Relaxed structures from a DFT study of a recoiling C atom in SiC (P63mc); 4H polytype, on one of the polytype's inequivalent sites, bonded to 4 Si, 192-atom cell at 0 K, 34° from pointing at a bonded neighbour, on a line that passes 0.4 Å from the C atom 3.0 Å ahead

They can include metastable forms, forms that only their symmetry keeps from distorting, and reference structures, such as a clean host or a free molecule. Many lattices were held, and may come from another functional. Learned potentials proposed many of the starting structures, and made any amorphous part.

A supercell after a recoil (96 C and 96 Si atoms), relaxed in r2SCAN:
192
Lattice="-9.2314 0 10.075 9.2314 0 10.075 9.2314 10.6595 0" pbc="T T T"
C 1.621 2.562 1.902
C 3.126 5.266 1.878
C 6.211 5.271 1.877
C 7.739 7.928 1.883
C 9.309 10.635 1.894
Si 0.063 1.721 2.536
Si 1.604 4.364 2.516
Si 4.668 4.391 2.508
Si 6.199 7.046 2.504
Si 7.754 9.695 2.524
Si 3.167 1.726 2.631
Si 10.752 9.725 2.644
C 0.044 1.724 4.432
C 1.577 4.385 4.405
C 4.668 4.39 4.401
C 7.758 4.375 4.391
C 3.116 7.044 4.394
C 6.207 7.045 4.394
C 9.283 7.044 4.417
C 4.656 9.708 4.394
C 7.735 9.709 4.414
C 3.11 1.769 4.5
C 10.762 9.734 4.502
Si -1.497 2.606 5.045
Si 0.038 5.271 5.023
Si 3.119 5.267 5.014
Si 6.221 5.261 5.002
Si 4.662 7.93 5.004
Si 7.738 7.929 5.033
Si 6.193 10.59 5.027
Si 1.57 2.629 5.071
Si 4.669 2.626 5.059
Si 10.789 7.952 5.092
Si 9.239 10.618 5.081
Si 12.337 10.634 5.092
C -1.5 2.604 6.932
C 4.669 2.61 6.942
C 7.754 2.595 6.917
C 6.233 5.244 6.873
C 0.034 5.264 6.905
C 3.115 5.262 6.893
C 9.292 5.256 6.917
C 1.573 7.927 6.89
C 4.671 7.92 6.878
C 7.743 7.925 6.919
C 3.128 10.58 6.903
C 6.201 10.59 6.907
C 15.427 10.607 6.92
C 1.573 2.612 6.95
C 10.807 7.937 6.956
C 9.259 10.605 6.955
C 12.34 10.611 6.966
Si -4.566 0.821 7.528
Si 6.219 3.48 7.548
Si 4.693 6.125 7.457
Si 7.75 6.142 7.54
Si 1.566 6.156 7.513
Si 3.122 8.791 7.508
Si 6.2 8.813 7.532
Si -1.509 0.828 7.568
Si 1.569 0.834 7.581
Si 4.663 0.831 7.569
Si -3.036 3.491 7.559
Si 0.035 3.495 7.562
Si 3.125 3.495 7.557
Si 9.292 3.477 7.554
Si -1.493 6.162 7.553
Si 10.822 6.151 7.552
Si 9.266 8.823 7.573
Si 12.352 8.829 7.57
C 4.74 6.102 9.291
C -4.538 0.833 9.391
C 7.765 0.809 9.449
C 6.226 3.459 9.442
C 7.755 6.133 9.439
C 10.821 6.147 9.444
C -1.496 6.156 9.446
C 1.532 6.158 9.394
C 13.889 6.155 9.44
C 3.133 8.747 9.384
C 0.053 8.817 9.439
C 6.198 8.811 9.432
C 15.434 8.818 9.449
C -7.582 0.78 9.482
C -1.5 0.819 9.455
C 1.577 0.828 9.468
C 4.665 0.825 9.463
C -3.033 3.489 9.452
C 0.039 3.487 9.454
C 3.13 3.518 9.46
C 9.304 3.462 9.454
C 9.266 8.813 9.46
C 12.349 8.818 9.457
Si 3.119 5.373 9.931
Si 4.675 7.857 9.942
Si 6.222 5.226 10.043
Si -4.571 2.594 10.06
Si -1.498 2.595 10.074
Si 1.587 2.611 10.076
Si 4.671 2.607 10.077
Si 7.763 2.579 10.073
Si 10.852 2.566 10.08
Si 9.294 5.247 10.066
Si -3.033 5.269 10.063
Si 0.037 5.263 10.057
Si 12.358 5.262 10.065
Si -1.486 7.933 10.068
Si 1.588 7.922 10.061
Si 7.726 7.914 10.066
Si 10.809 7.925 10.069
Si 13.891 7.93 10.067
Si 3.258 10.5 10.077
Si 0.084 10.584 10.073
Si 6.185 10.594 10.066
Si 9.26 10.594 10.082
Si 12.35 10.595 10.076
Si 15.445 10.593 10.071
C 3.537 6.306 11.497
C 4.578 7.314 11.743
C 0.063 5.266 11.945
C 1.468 8.023 11.948
C 6.063 10.599 11.941
C 4.688 2.543 11.968
C -4.568 2.621 11.956
C -1.495 2.595 11.958
C 1.581 2.574 11.96
C 7.764 2.574 11.963
C 6.247 5.173 11.955
C 9.293 5.244 11.954
C 7.683 7.905 11.954
C 10.796 7.922 11.953
C 13.885 7.925 11.953
C 9.214 10.575 11.966
C 12.338 10.581 11.959
C 15.452 10.575 11.958
C 3.232 5.078 12.088
Si 4.115 10.162 12.422
Si -3.049 1.713 12.583
Si 0.032 1.695 12.588
Si 3.124 1.693 12.592
Si 6.228 1.679 12.593
Si 1.579 4.343 12.567
Si 7.774 4.338 12.588
Si -1.483 4.372 12.578
Si 6.206 6.928 12.601
Si 0.036 7.034 12.597
Si 9.256 7.032 12.581
Si 12.342 7.041 12.579
Si 7.624 9.691 12.59
Si 10.78 9.698 12.584
Si 13.89 9.699 12.581
Si 4.768 4.267 12.675
Si 3.117 7.868 12.755
C -3.037 1.735 14.482
C 0.048 1.712 14.481
C 3.128 1.71 14.483
C 6.205 1.709 14.488
C 1.599 4.385 14.464
C 4.698 4.368 14.531
C 7.74 4.377 14.484
C 6.178 7.048 14.487
C 9.259 7.046 14.472
C 3.117 7.148 14.486
C 7.703 9.716 14.483
C 10.8 9.706 14.473
C 4.599 9.779 14.47
Si 3.138 5.305 15.048
Si -1.488 2.602 15.102
Si 1.592 2.598 15.103
Si 4.667 2.592 15.124
Si 0.057 5.263 15.102
Si 6.212 5.272 15.134
Si 7.723 7.939 15.101
Si 10.802 7.93 15.086
Si 4.664 8.005 15.114
Si 6.159 10.616 15.088
Si 9.263 10.594 15.101
Si 12.345 10.588 15.095
C 1.595 2.592 16.995
C 4.661 2.6 16.994
C 3.127 5.287 16.961
C 6.204 5.274 17.012
C 7.735 7.936 16.991
C 4.663 7.954 17.003
C 9.285 10.594 16.994
Si -1.484 0.819 17.624
Si 1.608 0.806 17.637
Si 3.126 3.498 17.61
Si 4.661 6.168 17.617
Si 6.203 8.832 17.63
Si 9.277 8.82 17.619
C 3.129 3.489 19.511
